Relaxed structures from a DFT study of SiH3(NMe2) adsorbed on fluorinated anatase TiO2(101), with 5.2 terminal F and 5.2 bridging F per nm²

They can include metastable forms and reference structures, such as a clean host or a free molecule. Learned potentials proposed many of the starting structures, and made any amorphous part.

A slab (C2F24H9NO84SiTi48), relaxed in r2SCAN+rVV10 with the first 42 atoms held:
169
Lattice="11.3252 0 0 0 10.2475 0 0 0 36" pbc="T T F"
F 3.767 3.546 5.002
F 7.538 3.544 5.002
F 11.314 3.545 5
F 1.879 8.669 5.002
F 5.65 8.667 5.001
F 9.429 8.669 5.001
F 3.764 1.224 6.089
F 7.542 1.224 6.09
F 11.317 1.224 6.089
F 1.877 6.347 6.089
F 5.652 6.347 6.089
F 9.429 6.348 6.089
Ti 3.766 3.128 6.697
Ti 7.542 3.128 6.697
Ti 11.317 3.127 6.695
Ti 1.878 8.25 6.697
Ti 5.652 8.25 6.696
Ti 9.428 8.251 6.696
O 1.878 3.411 6.979
O 5.653 3.412 6.982
O 9.428 3.411 6.98
O 3.765 8.535 6.982
O 7.541 8.535 6.98
O 11.316 8.536 6.98
O 3.765 4.921 7.495
O 7.541 4.921 7.494
O 11.316 4.92 7.494
O 1.878 10.044 7.495
O 5.653 10.044 7.493
O 9.428 10.045 7.494
Ti 3.766 0.142 7.724
Ti 7.541 0.141 7.724
Ti 11.317 0.142 7.724
Ti 1.879 5.265 7.725
Ti 5.654 5.265 7.725
Ti 9.43 5.266 7.725
O 3.767 1.957 8.402
O 7.542 1.957 8.403
O 11.316 1.958 8.403
O 1.879 7.081 8.402
O 5.655 7.081 8.403
O 9.43 7.081 8.403
O 1.878 4.924 9.57
O 5.653 4.924 9.57
O 9.429 4.924 9.569
O 3.766 10.049 9.57
O 7.541 10.048 9.569
O 11.316 10.048 9.569
Ti 3.766 1.677 10.265
Ti 7.541 1.678 10.265
Ti 11.316 1.677 10.265
Ti 1.879 6.8 10.265
Ti 5.654 6.801 10.265
Ti 9.43 6.801 10.266
O 1.879 2.022 10.466
O 5.653 2.022 10.466
O 9.429 2.022 10.466
O 3.766 7.145 10.466
O 7.542 7.145 10.466
O 11.317 7.145 10.466
O 3.766 3.507 11.033
O 7.541 3.508 11.032
O 11.316 3.507 11.032
O 1.879 8.631 11.032
O 5.654 8.631 11.031
O 9.429 8.632 11.031
Ti 1.878 3.856 11.22
Ti 5.653 3.857 11.217
Ti 9.429 3.856 11.218
Ti 3.766 8.98 11.218
Ti 7.542 8.98 11.216
Ti 11.317 8.981 11.219
O 3.765 0.589 11.909
O 7.54 0.59 11.908
O 11.317 0.59 11.909
O 1.879 5.713 11.909
O 5.654 5.714 11.909
O 9.431 5.713 11.908
O 1.877 3.556 13.101
O 5.653 3.556 13.1
O 9.429 3.555 13.1
O 3.768 8.679 13.1
O 7.541 8.679 13.098
O 11.317 8.68 13.101
Ti 3.764 0.286 13.774
Ti 7.541 0.29 13.773
Ti 11.316 0.288 13.774
Ti 1.879 5.41 13.775
Ti 5.654 5.413 13.774
Ti 9.43 5.412 13.774
O 1.878 0.639 13.976
O 5.652 0.638 13.976
O 9.429 0.641 13.973
O 3.767 5.762 13.976
O 7.542 5.764 13.973
O 11.317 5.762 13.977
O 3.765 2.122 14.546
O 1.879 7.245 14.547
O 5.654 7.246 14.549
O 9.43 7.245 14.548
O 7.54 2.121 14.55
O 11.316 2.122 14.55
Ti 1.878 2.463 14.746
Ti 5.651 2.463 14.738
Ti 9.429 2.464 14.742
Ti 3.766 7.586 14.744
Ti 7.543 7.588 14.737
Ti 11.318 7.587 14.744
O 1.883 4.35 15.437
O 9.428 4.35 15.432
O 5.656 4.351 15.434
O 3.759 9.471 15.434
O 7.545 9.473 15.428
O 11.315 9.474 15.435
O 1.88 2.193 16.62
O 5.644 2.194 16.614
O 9.432 2.196 16.619
O 3.765 7.314 16.619
O 7.543 7.319 16.614
O 11.322 7.317 16.618
Ti 1.88 4.032 17.263
Ti 5.657 4.037 17.259
Ti 9.432 4.039 17.26
Ti 3.76 9.152 17.26
Ti 7.542 9.165 17.256
Ti 11.315 9.154 17.262
O 3.769 4.363 17.526
O 7.544 4.376 17.514
O 11.318 4.372 17.512
O 1.876 9.492 17.518
O 5.649 9.496 17.497
O 9.429 9.495 17.515
O 3.762 0.757 18.039
O 7.539 0.76 18.021
O 11.314 0.757 18.044
O 1.883 5.878 18.05
O 5.656 5.881 18.034
O 9.432 5.886 18.029
Ti 1.875 1.04 18.323
Ti 5.649 1.037 18.295
Ti 9.429 1.044 18.31
Ti 3.769 6.16 18.326
Ti 7.545 6.176 18.3
Ti 11.319 6.163 18.324
F 1.859 2.942 18.918
F 5.686 2.938 18.914
F 9.42 2.951 18.916
F 3.77 8.063 18.919
F 7.532 8.082 18.907
F 11.314 8.065 18.918
F 1.876 0.621 20.028
F 5.659 0.595 20.003
F 9.396 0.644 20.022
F 3.797 5.734 20.031
F 11.306 5.738 20.024
F 7.557 5.788 20.015
H 3.763 2.688 20.808
H 7.291 3.463 21.071
H 5.867 4.407 21.537
H 7.511 1.146 21.892
C 6.587 3.667 21.888
Si 4.201 2.31 22.173
N 5.924 2.455 22.303
H 3.849 0.914 22.503
C 6.81 1.391 22.701
H 7.165 4.106 22.711
H 6.247 0.494 22.95
H 3.542 3.251 23.119
H 7.408 1.689 23.572

A slab (C2F24H9NO84SiTi48), relaxed in r2SCAN+rVV10 with the first 42 atoms held:
169
Lattice="11.3252 0 0 0 10.2475 0 0 0 36" pbc="T T F"
F 3.767 3.546 5.002
F 7.538 3.544 5.002
F 11.314 3.545 5
F 1.879 8.669 5.002
F 5.65 8.667 5.001
F 9.429 8.669 5.001
F 3.764 1.224 6.089
F 7.542 1.224 6.09
F 11.317 1.224 6.089
F 1.877 6.347 6.089
F 5.652 6.347 6.089
F 9.429 6.348 6.089
Ti 3.766 3.128 6.697
Ti 7.542 3.128 6.697
Ti 11.317 3.127 6.695
Ti 1.878 8.25 6.697
Ti 5.652 8.25 6.696
Ti 9.428 8.251 6.696
O 1.878 3.411 6.979
O 5.653 3.412 6.982
O 9.428 3.411 6.98
O 3.765 8.535 6.982
O 7.541 8.535 6.98
O 11.316 8.536 6.98
O 3.765 4.921 7.495
O 7.541 4.921 7.494
O 11.316 4.92 7.494
O 1.878 10.044 7.495
O 5.653 10.044 7.493
O 9.428 10.045 7.494
Ti 3.766 0.142 7.724
Ti 7.541 0.141 7.724
Ti 11.317 0.142 7.724
Ti 1.879 5.265 7.725
Ti 5.654 5.265 7.725
Ti 9.43 5.266 7.725
O 3.767 1.957 8.402
O 7.542 1.957 8.403
O 11.316 1.958 8.403
O 1.879 7.081 8.402
O 5.655 7.081 8.403
O 9.43 7.081 8.403
O 1.878 4.924 9.57
O 5.654 4.924 9.57
O 9.429 4.924 9.57
O 3.766 10.049 9.569
O 7.541 10.048 9.569
O 11.316 10.049 9.569
Ti 3.766 1.678 10.265
Ti 7.542 1.678 10.264
Ti 11.317 1.677 10.265
Ti 1.878 6.8 10.265
Ti 5.654 6.801 10.265
Ti 9.43 6.801 10.266
O 1.879 2.022 10.465
O 5.654 2.022 10.466
O 9.429 2.022 10.466
O 3.766 7.145 10.466
O 7.542 7.145 10.466
O 11.317 7.145 10.466
O 3.766 3.508 11.032
O 7.542 3.508 11.033
O 11.317 3.508 11.034
O 1.879 8.631 11.032
O 5.654 8.632 11.031
O 9.429 8.632 11.031
Ti 1.879 3.856 11.22
Ti 5.654 3.857 11.217
Ti 9.429 3.857 11.219
Ti 3.766 8.981 11.217
Ti 7.542 8.98 11.217
Ti 11.317 8.981 11.219
O 3.766 0.59 11.908
O 7.543 0.59 11.907
O 11.317 0.59 11.908
O 1.879 5.713 11.91
O 5.653 5.714 11.909
O 9.43 5.714 11.909
O 1.88 3.555 13.103
O 5.654 3.556 13.1
O 9.43 3.557 13.101
O 3.768 8.68 13.1
O 7.541 8.679 13.098
O 11.316 8.68 13.1
Ti 3.767 0.29 13.773
Ti 7.543 0.29 13.772
Ti 11.317 0.288 13.774
Ti 1.878 5.41 13.775
Ti 5.654 5.414 13.775
Ti 9.429 5.412 13.775
O 1.879 0.641 13.974
O 5.654 0.641 13.973
O 9.43 0.64 13.974
O 3.766 5.762 13.977
O 7.541 5.764 13.974
O 11.317 5.761 13.977
O 7.542 2.122 14.548
O 1.879 7.246 14.542
O 9.43 7.246 14.548
O 3.767 2.122 14.551
O 11.318 2.122 14.55
O 5.653 7.246 14.551
Ti 1.879 2.463 14.747
Ti 5.655 2.465 14.738
Ti 9.431 2.464 14.744
Ti 3.764 7.588 14.739
Ti 7.542 7.588 14.74
Ti 11.317 7.586 14.744
O 1.876 4.348 15.439
O 5.655 4.35 15.432
O 9.428 4.351 15.436
O 3.763 9.475 15.433
O 7.543 9.474 15.427
O 11.321 9.473 15.434
O 1.879 2.191 16.623
O 5.656 2.195 16.615
O 9.433 2.196 16.618
O 0.002 7.316 16.617
O 3.752 7.319 16.617
O 7.546 7.322 16.616
Ti 1.875 4.031 17.265
Ti 5.656 4.04 17.261
Ti 9.428 4.033 17.262
Ti 3.769 9.163 17.258
Ti 7.547 9.164 17.255
Ti 11.316 9.157 17.26
O 3.764 4.373 17.513
O 7.542 4.37 17.519
O 11.315 4.37 17.521
O 1.88 9.482 17.535
O 5.658 9.509 17.493
O 9.429 9.504 17.5
O 3.765 0.757 18.039
O 7.546 0.764 18.032
O 11.321 0.756 18.044
O 1.877 5.883 18.044
O 5.654 5.885 18.019
O 9.427 5.882 18.04
Ti 1.879 1.037 18.325
Ti 5.659 1.049 18.295
Ti 9.431 1.042 18.322
Ti 3.764 6.166 18.301
Ti 7.541 6.171 18.313
Ti 11.313 6.165 18.323
F 1.881 2.938 18.923
F 5.645 2.949 18.912
F 9.429 2.942 18.919
F 3.838 8.074 18.91
F 7.532 8.079 18.912
F 11.253 8.069 18.909
F 1.892 0.611 20.035
F 5.67 0.629 20.009
F 9.428 0.612 20.021
F 3.778 5.761 20.016
F 7.516 5.773 20.022
F 11.316 5.754 20.029
H 1.802 7.899 20.532
H 5.393 8.671 21.162
H 4.128 0.565 21.805
H 4.781 7.146 21.837
Si 2.124 7.984 21.977
C 4.894 8.212 22.026
N 3.611 8.828 22.273
H 2.265 6.607 22.504
C 3.669 10.231 22.612
H 1.055 8.737 22.671
H 2.671 0.375 22.799
H 5.554 8.349 22.892
H 4.284 0.13 23.509

A slab (C2F24H9NO84SiTi48), relaxed in r2SCAN+rVV10 with the first 42 atoms held:
169
Lattice="11.3252 0 0 0 10.2475 0 0 0 36" pbc="T T F"
F 3.767 3.546 5.002
F 7.538 3.544 5.002
F 11.314 3.545 5
F 1.879 8.669 5.002
F 5.65 8.667 5.001
F 9.429 8.669 5.001
F 3.764 1.224 6.089
F 7.542 1.224 6.09
F 11.317 1.224 6.089
F 1.877 6.347 6.089
F 5.652 6.347 6.089
F 9.429 6.348 6.089
Ti 3.766 3.128 6.697
Ti 7.542 3.128 6.697
Ti 11.317 3.127 6.695
Ti 1.878 8.25 6.697
Ti 5.652 8.25 6.696
Ti 9.428 8.251 6.696
O 1.878 3.411 6.979
O 5.653 3.412 6.982
O 9.428 3.411 6.98
O 3.765 8.535 6.982
O 7.541 8.535 6.98
O 11.316 8.536 6.98
O 3.765 4.921 7.495
O 7.541 4.921 7.494
O 11.316 4.92 7.494
O 1.878 10.044 7.495
O 5.653 10.044 7.493
O 9.428 10.045 7.494
Ti 3.766 0.142 7.724
Ti 7.541 0.141 7.724
Ti 11.317 0.142 7.724
Ti 1.879 5.265 7.725
Ti 5.654 5.265 7.725
Ti 9.43 5.266 7.725
O 3.767 1.957 8.402
O 7.542 1.957 8.403
O 11.316 1.958 8.403
O 1.879 7.081 8.402
O 5.655 7.081 8.403
O 9.43 7.081 8.403
O 1.877 4.926 9.568
O 5.654 4.927 9.566
O 9.431 4.925 9.57
O 3.766 10.048 9.567
O 7.54 10.046 9.566
O 11.315 10.048 9.568
Ti 3.766 1.676 10.265
Ti 7.542 1.677 10.265
Ti 11.316 1.676 10.264
Ti 1.878 6.799 10.265
Ti 5.652 6.803 10.263
Ti 9.428 6.798 10.265
O 1.878 2.018 10.468
O 5.654 2.019 10.47
O 9.43 2.018 10.47
O 3.764 7.145 10.466
O 7.542 7.144 10.465
O 11.315 7.142 10.471
O 3.764 3.509 11.023
O 7.544 3.508 11.025
O 11.316 3.509 11.022
O 1.876 8.632 11.026
O 5.653 8.633 11.028
O 9.429 8.632 11.026
Ti 1.879 3.853 11.223
Ti 5.654 3.855 11.222
Ti 9.43 3.853 11.225
Ti 3.764 8.98 11.222
Ti 7.542 8.979 11.217
Ti 11.315 8.979 11.222
O 3.763 0.588 11.905
O 7.547 0.583 11.902
O 11.317 0.589 11.909
O 1.875 5.71 11.91
O 5.653 5.723 11.901
O 9.423 5.71 11.913
O 1.871 3.55 13.096
O 5.655 3.571 13.082
O 9.444 3.552 13.101
O 3.759 8.68 13.095
O 7.546 8.674 13.097
O 11.313 8.678 13.099
Ti 3.768 0.286 13.775
Ti 7.542 0.284 13.772
Ti 11.317 0.286 13.776
Ti 1.875 5.408 13.778
Ti 5.65 5.416 13.765
Ti 9.426 5.404 13.779
O 1.876 0.635 13.975
O 5.655 0.621 13.965
O 9.433 0.629 13.978
O 3.761 5.761 13.977
O 7.54 5.763 13.983
O 11.31 5.757 13.984
O 3.765 2.122 14.524
O 7.549 2.125 14.492
O 1.874 7.241 14.548
O 5.653 7.255 14.528
O 11.313 2.113 14.574
O 9.425 7.242 14.552
Ti 5.66 2.446 14.744
Ti 1.884 2.453 14.75
Ti 3.763 7.587 14.749
Ti 7.538 7.591 14.742
Ti 9.423 2.449 14.755
Ti 11.311 7.585 14.751
O 1.863 4.336 15.427
O 9.411 4.329 15.44
O 5.647 4.36 15.419
O 3.76 9.478 15.435
O 7.553 9.482 15.438
O 11.317 9.471 15.433
O 1.917 2.178 16.62
O 5.707 2.187 16.555
O 9.356 2.162 16.632
O 3.789 7.318 16.605
O 7.52 7.327 16.621
O 11.31 7.326 16.616
Ti 5.639 3.936 17.211
Ti 1.875 4.03 17.26
Ti 9.405 4.03 17.271
Ti 0.004 9.19 17.267
Ti 3.815 9.172 17.267
Ti 7.499 9.158 17.269
O 3.763 4.362 17.474
O 11.303 4.352 17.506
O 1.895 9.534 17.491
O 5.667 9.476 17.479
O 9.416 9.545 17.503
O 7.509 4.32 17.557
O 0.001 0.777 18.029
O 1.867 5.864 18.015
O 5.647 5.872 18.041
O 9.406 5.861 17.999
O 3.818 0.74 18.161
O 7.484 0.7 18.319
Ti 1.951 1.038 18.325
Ti 9.473 1.031 18.327
Ti 3.775 6.145 18.294
Ti 7.499 6.148 18.304
Ti 11.304 6.157 18.282
Ti 5.696 0.871 18.842
F 5.461 2.821 18.886
F 1.904 2.952 18.917
F 9.455 2.951 18.922
F 3.674 8.03 18.888
F 7.568 8.049 18.912
F 11.311 8.084 18.893
F 5.305 9.758 19.949
F 1.856 0.641 20.04
F 3.77 5.689 19.996
F 7.541 5.75 20.022
F 11.284 5.773 19.994
F 9.575 0.658 20.054
H 6.912 3.484 20.444
H 8.188 2.318 20.858
N 6.218 1.542 20.952
H 4.613 2.932 21.032
C 7.184 2.659 21.096
H 7.686 9.516 21.108
H 4.132 1.23 21.279
C 4.895 1.982 21.484
Si 6.791 0.106 21.916
H 7.177 3.023 22.127
H 5.63 9.633 22.467
H 4.954 2.123 22.569
H 7.537 0.725 23.039

A slab (C2F24H9NO84SiTi48), relaxed in r2SCAN+rVV10 with the first 42 atoms held:
169
Lattice="11.3252 0 0 0 10.2475 0 0 0 36" pbc="T T F"
F 3.767 3.546 5.002
F 7.538 3.544 5.002
F 11.314 3.545 5
F 1.879 8.669 5.002
F 5.65 8.667 5.001
F 9.429 8.669 5.001
F 3.764 1.224 6.089
F 7.542 1.224 6.09
F 11.317 1.224 6.089
F 1.877 6.347 6.089
F 5.652 6.347 6.089
F 9.429 6.348 6.089
Ti 3.766 3.128 6.697
Ti 7.542 3.128 6.697
Ti 11.317 3.127 6.695
Ti 1.878 8.25 6.697
Ti 5.652 8.25 6.696
Ti 9.428 8.251 6.696
O 1.878 3.411 6.979
O 5.653 3.412 6.982
O 9.428 3.411 6.98
O 3.765 8.535 6.982
O 7.541 8.535 6.98
O 11.316 8.536 6.98
O 3.765 4.921 7.495
O 7.541 4.921 7.494
O 11.316 4.92 7.494
O 1.878 10.044 7.495
O 5.653 10.044 7.493
O 9.428 10.045 7.494
Ti 3.766 0.142 7.724
Ti 7.541 0.141 7.724
Ti 11.317 0.142 7.724
Ti 1.879 5.265 7.725
Ti 5.654 5.265 7.725
Ti 9.43 5.266 7.725
O 3.767 1.957 8.402
O 7.542 1.957 8.403
O 11.316 1.958 8.403
O 1.879 7.081 8.402
O 5.655 7.081 8.403
O 9.43 7.081 8.403
O 1.878 4.924 9.571
O 5.654 4.924 9.57
O 9.429 4.924 9.57
O 3.766 10.048 9.57
O 7.541 10.048 9.569
O 11.316 10.048 9.57
Ti 3.766 1.678 10.265
Ti 7.542 1.678 10.265
Ti 11.316 1.677 10.265
Ti 1.878 6.8 10.265
Ti 5.654 6.801 10.266
Ti 9.43 6.8 10.266
O 1.879 2.023 10.465
O 5.654 2.023 10.465
O 9.429 2.023 10.466
O 3.766 7.146 10.465
O 7.542 7.145 10.465
O 11.317 7.145 10.466
O 3.767 3.507 11.035
O 7.542 3.507 11.035
O 11.317 3.507 11.036
O 1.879 8.631 11.034
O 5.654 8.631 11.033
O 9.429 8.631 11.033
Ti 1.879 3.857 11.219
Ti 5.654 3.857 11.216
Ti 9.429 3.857 11.219
Ti 3.766 8.981 11.214
Ti 7.542 8.98 11.216
Ti 11.316 8.981 11.217
O 3.766 0.59 11.908
O 7.543 0.59 11.908
O 11.317 0.59 11.909
O 1.879 5.713 11.911
O 5.653 5.714 11.91
O 9.43 5.714 11.91
O 1.88 3.555 13.104
O 5.654 3.556 13.101
O 9.43 3.556 13.104
O 3.768 8.68 13.1
O 7.541 8.678 13.1
O 11.316 8.68 13.101
Ti 3.767 0.291 13.772
Ti 7.543 0.289 13.772
Ti 11.317 0.288 13.773
Ti 1.878 5.409 13.775
Ti 5.654 5.413 13.775
Ti 9.429 5.411 13.775
O 1.879 0.642 13.973
O 5.655 0.642 13.971
O 9.431 0.641 13.974
O 3.766 5.763 13.977
O 7.542 5.765 13.974
O 11.317 5.762 13.976
O 1.879 7.245 14.547
O 3.767 2.121 14.554
O 7.543 2.121 14.552
O 11.318 2.121 14.554
O 5.653 7.245 14.555
O 9.43 7.245 14.551
Ti 1.879 2.463 14.744
Ti 5.655 2.466 14.735
Ti 9.431 2.464 14.743
Ti 3.764 7.589 14.734
Ti 7.542 7.589 14.738
Ti 11.317 7.587 14.741
O 1.876 4.348 15.44
O 5.655 4.35 15.434
O 9.428 4.351 15.438
O 3.763 9.476 15.432
O 7.544 9.474 15.429
O 11.321 9.474 15.435
O 1.878 2.191 16.626
O 5.657 2.195 16.617
O 9.433 2.195 16.622
O 3.755 7.321 16.619
O 7.548 7.322 16.62
O 11.323 7.317 16.62
Ti 1.875 4.029 17.265
Ti 5.657 4.039 17.26
Ti 9.427 4.03 17.263
Ti 3.769 9.165 17.256
Ti 7.547 9.163 17.254
Ti 11.316 9.158 17.259
O 3.764 4.372 17.513
O 7.542 4.37 17.521
O 11.315 4.37 17.522
O 1.88 9.486 17.53
O 5.658 9.51 17.493
O 9.43 9.504 17.503
O 3.766 0.758 18.039
O 7.546 0.764 18.036
O 11.321 0.756 18.049
O 1.877 5.884 18.04
O 5.654 5.885 18.02
O 9.427 5.881 18.046
Ti 1.878 1.038 18.321
Ti 9.431 1.043 18.323
Ti 5.66 1.051 18.289
Ti 3.765 6.168 18.288
Ti 7.542 6.172 18.311
Ti 11.312 6.166 18.316
F 1.881 2.938 18.926
F 5.646 2.949 18.915
F 9.429 2.941 18.923
F 3.829 8.079 18.912
F 7.528 8.081 18.916
F 11.266 8.072 18.913
F 1.9 0.609 20.035
F 5.665 0.628 20.008
F 9.426 0.612 20.024
F 0.002 5.765 20.029
F 3.774 5.777 20.013
F 7.51 5.779 20.024
H 1.797 7.905 20.548
H 5.433 8.669 21.092
H 4.154 0.532 21.757
H 4.851 7.127 21.754
Si 2.172 7.93 21.978
C 4.957 8.191 21.956
N 3.671 8.793 22.227
H 2.369 6.548 22.466
C 3.715 10.194 22.572
H 2.715 0.324 22.777
H 5.626 8.33 22.813
H 1.142 8.657 22.753
H 4.346 0.095 23.457

A slab (C2F24H9NO84SiTi48), relaxed in r2SCAN+rVV10 with the first 42 atoms held:
169
Lattice="11.3252 0 0 0 10.2475 0 0 0 36" pbc="T T F"
F 3.767 3.546 5.002
F 7.538 3.544 5.002
F 11.314 3.545 5
F 1.879 8.669 5.002
F 5.65 8.667 5.001
F 9.429 8.669 5.001
F 3.764 1.224 6.089
F 7.542 1.224 6.09
F 11.317 1.224 6.089
F 1.877 6.347 6.089
F 5.652 6.347 6.089
F 9.429 6.348 6.089
Ti 3.766 3.128 6.697
Ti 7.542 3.128 6.697
Ti 11.317 3.127 6.695
Ti 1.878 8.25 6.697
Ti 5.652 8.25 6.696
Ti 9.428 8.251 6.696
O 1.878 3.411 6.979
O 5.653 3.412 6.982
O 9.428 3.411 6.98
O 3.765 8.535 6.982
O 7.541 8.535 6.98
O 11.316 8.536 6.98
O 3.765 4.921 7.495
O 7.541 4.921 7.494
O 11.316 4.92 7.494
O 1.878 10.044 7.495
O 5.653 10.044 7.493
O 9.428 10.045 7.494
Ti 3.766 0.142 7.724
Ti 7.541 0.141 7.724
Ti 11.317 0.142 7.724
Ti 1.879 5.265 7.725
Ti 5.654 5.265 7.725
Ti 9.43 5.266 7.725
O 3.767 1.957 8.402
O 7.542 1.957 8.403
O 11.316 1.958 8.403
O 1.879 7.081 8.402
O 5.655 7.081 8.403
O 9.43 7.081 8.403
O 1.878 4.924 9.57
O 5.654 4.924 9.57
O 9.429 4.924 9.57
O 3.767 10.048 9.57
O 7.541 10.048 9.57
O 11.317 10.048 9.57
Ti 3.766 1.677 10.265
Ti 7.542 1.678 10.265
Ti 11.317 1.677 10.265
Ti 1.879 6.801 10.265
Ti 5.654 6.802 10.265
Ti 9.43 6.801 10.266
O 1.879 2.023 10.465
O 5.654 2.023 10.465
O 9.429 2.022 10.466
O 3.767 7.146 10.465
O 7.542 7.146 10.465
O 11.317 7.146 10.466
O 3.766 3.507 11.035
O 7.542 3.507 11.034
O 11.317 3.507 11.035
O 1.88 8.631 11.035
O 5.654 8.631 11.033
O 9.43 8.631 11.034
Ti 1.879 3.857 11.218
Ti 5.654 3.857 11.215
Ti 9.43 3.857 11.217
Ti 3.767 8.981 11.217
Ti 7.542 8.981 11.215
Ti 11.318 8.982 11.218
O 3.766 0.59 11.91
O 7.541 0.59 11.908
O 11.318 0.59 11.91
O 1.88 5.713 11.91
O 5.655 5.714 11.909
O 9.432 5.713 11.909
O 1.878 3.556 13.103
O 5.654 3.556 13.101
O 9.43 3.555 13.102
O 3.769 8.679 13.102
O 7.542 8.679 13.1
O 11.318 8.68 13.103
Ti 3.765 0.287 13.774
Ti 7.543 0.29 13.773
Ti 11.317 0.288 13.775
Ti 1.88 5.411 13.774
Ti 5.656 5.415 13.773
Ti 9.432 5.412 13.774
O 1.879 0.641 13.975
O 5.654 0.64 13.975
O 9.43 0.642 13.973
O 3.768 5.764 13.975
O 7.544 5.766 13.971
O 11.319 5.763 13.976
O 3.766 2.121 14.551
O 7.542 2.121 14.554
O 11.317 2.122 14.554
O 1.881 7.245 14.551
O 5.656 7.245 14.553
O 9.432 7.245 14.552
Ti 1.879 2.464 14.743
Ti 5.653 2.465 14.733
Ti 9.43 2.465 14.74
Ti 3.767 7.586 14.742
Ti 7.545 7.59 14.734
Ti 11.319 7.588 14.743
O 1.884 4.351 15.438
O 5.658 4.352 15.434
O 9.429 4.351 15.434
O 3.759 9.471 15.436
O 7.547 9.474 15.43
O 11.316 9.475 15.438
O 1.879 2.194 16.623
O 5.647 2.196 16.617
O 9.435 2.197 16.623
O -0.001 7.318 16.622
O 3.765 7.314 16.622
O 7.546 7.32 16.617
Ti 1.882 4.034 17.263
Ti 5.659 4.04 17.257
Ti 9.434 4.04 17.26
Ti 3.76 9.15 17.26
Ti 7.544 9.165 17.256
Ti 11.317 9.152 17.262
O 3.771 4.367 17.523
O 7.546 4.379 17.514
O 11.32 4.374 17.514
O 1.876 9.493 17.52
O 5.651 9.496 17.497
O 9.431 9.497 17.516
O 3.763 0.758 18.035
O 7.541 0.761 18.02
O 5.658 5.883 18.035
O 9.434 5.887 18.032
O 11.315 0.757 18.051
O 1.885 5.88 18.055
Ti 1.877 1.043 18.318
Ti 5.65 1.04 18.28
Ti 9.431 1.047 18.306
Ti 3.77 6.163 18.323
Ti 7.548 6.179 18.296
Ti 11.32 6.165 18.325
F 1.866 2.946 18.921
F 5.684 2.943 18.915
F 9.418 2.954 18.92
F 3.772 8.063 18.923
F 7.533 8.084 18.91
F 11.314 8.065 18.923
F 1.89 0.634 20.029
F 5.655 0.612 19.999
F 9.389 0.653 20.024
F 3.805 5.731 20.031
F 11.307 5.739 20.027
F 7.557 5.792 20.016
H 3.763 2.714 20.796
H 7.292 3.488 21.025
H 5.845 4.403 21.482
H 7.55 1.177 21.828
C 6.58 3.68 21.836
Si 4.209 2.279 22.137
N 5.944 2.453 22.247
H 3.892 0.867 22.426
C 6.846 1.401 22.639
H 7.144 4.127 22.664
H 6.298 0.493 22.883
H 3.577 3.175 23.141
H 7.439 1.709 23.51
